Relaxed crystal structures

Li5GaS4 (P-42m), relaxed in r2SCANh:
{"group": "P-42m", "cell": {"a": 5.515, "c": 5.625}, "sites": [["Ga", "1a", 0, 0, 0], ["Li", "1c", 0, 0, 0.5], ["Li", "1d", 0.5, 0.5, 0], ["Li", "1b", 0.5, 0.5, 0.5], ["Li", "2f", 0.5, 0, 0.5], ["S", "4n", 0.2391, 0.2391, 0.2451]]}

NaGaS2 (I-42d), relaxed in r2SCANh:
{"group": "I-42d", "cell": {"a": 6.318, "c": 9.111}, "sites": [["Na", "4a", 0, 0, 0], ["Ga", "4b", 0, 0, 0.5], ["S", "8d", 0.314, 0.25, 0.125]]}

BeGa2S4 (I-4), relaxed in r2SCANh:
{"group": "I-4", "cell": {"a": 5.097, "c": 10.323}, "sites": [["Be", "2a", 0, 0, 0], ["Ga", "2b", 0, 0, 0.5], ["Ga", "2c", 0, 0.5, 0.25], ["S", "8g", 0.2447, 0.2289, 0.1234]]}

Li5GaS4 (P3121), relaxed in r2SCANh:
{"group": "P3_121", "cell": {"a": 7.868, "c": 18.78}, "sites": [["Ga", "6c", 0.8327, 0.1662, 0.0416], ["S", "6c", 0.8296, 0.1649, 0.919], ["S", "6c", 0.6731, 0.8502, 0.0834], ["S", "6c", 0.6722, 0.3203, 0.0847], ["S", "6c", 0.1451, 0.3212, 0.0825], ["Li", "6c", 0.331, 0.1705, 0.0494], ["Li", "6c", 0.8257, 0.6613, 0.0501], ["Li", "6c", 0.332, 0.6567, 0.0483], ["Li", "6c", 0.4906, -0.0078, 0.1463], ["Li", "3b", 0.0122, 0, "5/6"], ["Li", "3b", 0.4861, 0, "5/6"]]}

LiGaS2 (Pca21), relaxed in r2SCANh:
{"group": "Pca2_1", "cell": {"a": 6.491, "b": 7.874, "c": 12.485}, "sites": [["Ga", "4a", 0.8879, 0.8748, 0], ["Li", "4a", 0.8938, 0.3741, -0.0003], ["Ga", "4a", 0.2383, 0.3761, 0.2503], ["Li", "4a", 0.2345, 0.8737, 0.249], ["S", "4a", 0.8824, 0.8642, 0.1828], ["S", "4a", 0.9058, 0.3866, 0.1933], ["S", "4a", 0.2583, 0.3651, 0.4325], ["S", "4a", 0.2778, 0.8864, 0.4429]]}

MgGa2S4 (I-4), relaxed in r2SCANh:
{"group": "I-4", "cell": {"a": 5.51, "c": 10.198}, "sites": [["Mg", "2a", 0, 0, 0], ["Ga", "2b", 0, 0, 0.5], ["Ga", "2c", 0, 0.5, 0.25], ["S", "8g", 0.2607, 0.2659, 0.1317]]}

LiGaS2 (I-42d), relaxed in r2SCANh:
{"group": "I-42d", "cell": {"a": 9.156, "c": 7.782}, "sites": [["Ga", "8d", 0.0683, 0.25, 0.125], ["Li", "8d", 0.4155, 0.25, 0.125], ["S", "16e", 0.2355, 0.0599, 0.1242]]}
